Relaxed point defects in LiBSi5O12 (P1)

Each is one defect in a periodic cell, named by the atoms that it adds and removes. Nearby atoms may have rearranged, and its site needn't be the most stable one. Unless it was free, the lattice is the bulk crystal's, which may come from another functional.

One Si vacancy (B4Li4O48Si19), relaxed in r2SCAN:
75
Lattice="1.2061 -8.3705 -9.0168 -7.2682 -17.3873 -9.1074 -6.102 -16.1178 -27.0653" pbc="T T T"
O -11.969 -35.605 -38.72
Si -10.357 -32.383 -37.282
O -8.751 -32.304 -37.282
O -10.776 -35.722 -36.315
O -10.822 -33.12 -35.868
Si -10.311 -34.567 -35.273
O -7.094 -26.942 -35.084
Li -12.476 -32.093 -34.852
Si -6.267 -23.691 -33.109
O -6.389 -23.765 -31.535
B -6.234 -23.721 -30.081
O -5.544 -22.464 -29.738
O -5.419 -24.857 -29.55
O -7.544 -23.843 -29.386
Si -4.754 -22.116 -28.405
O -4.514 -20.516 -28.288
Si -4.662 -18.936 -28.174
Si -8.35 -23.835 -28.027
O -6.142 -18.59 -27.497
O -8.112 -22.432 -27.189
O -5.723 -22.61 -27.138
O -7.837 -24.979 -26.913
Li -5.636 -24.861 -26.93
B -6.906 -21.942 -26.84
O -6.824 -20.779 -26.136
Si -6.824 -19.186 -26.112
O -7.7 -27.519 -26.034
O -9.944 -26.188 -26.026
Si -8.35 -26.072 -25.785
O -5.973 -18.724 -24.839
O -3.767 -17.34 -24.742
O -6.034 -16.055 -24.617
O -7.967 -25.846 -24.167
Si -5.275 -17.427 -24.179
Li -5.768 -23.914 -23.933
O -8.221 -24.598 -23.376
O -7.048 -24.281 -22.651
O -5.292 -17.58 -22.617
B -6.956 -24.511 -21.096
Si -5.349 -17.31 -21.041
O -6.282 -25.838 -20.813
O -6.056 -23.459 -20.705
O -3.967 -16.537 -20.651
O -8.247 -24.498 -20.518
O -5.351 -18.783 -20.404
O -5.423 -21.213 -19.547
Si -5.422 -22.807 -19.376
Si -3.641 -15.784 -19.259
O -2.079 -15.469 -19.162
O -4.521 -14.433 -19.155
Si -5.343 -19.688 -19.09
O -3.979 -19.394 -18.252
O -6.614 -19.256 -18.184
O -6.122 -23.267 -17.982
O -4.139 -16.757 -18.045
Si -3.651 -18.125 -17.295
B -7.438 -22.907 -17.232
O -7.555 -21.484 -17.079
Si -7.464 -19.922 -16.942
O -6.527 -16.797 -16.113
O -4.368 -18.291 -15.879
O -6.72 -19.448 -15.579
Si -5.9 -18.055 -15.369
O -5.758 -17.804 -13.766
Si -5.981 -17.949 -12.2
O -4.784 -17.145 -11.455
Li 0.002 -9.525 -10.525
O -5.039 -14.863 -10.211
Si -1.678 -7.125 -9.968
O -1.262 -8.642 -9.37
O -1.276 -6.027 -8.902
O -3.285 -9.672 -8.022
Si -1.729 -9.382 -7.979
O -0.044 -6.168 -6.802
O -1.334 -8.518 -6.695
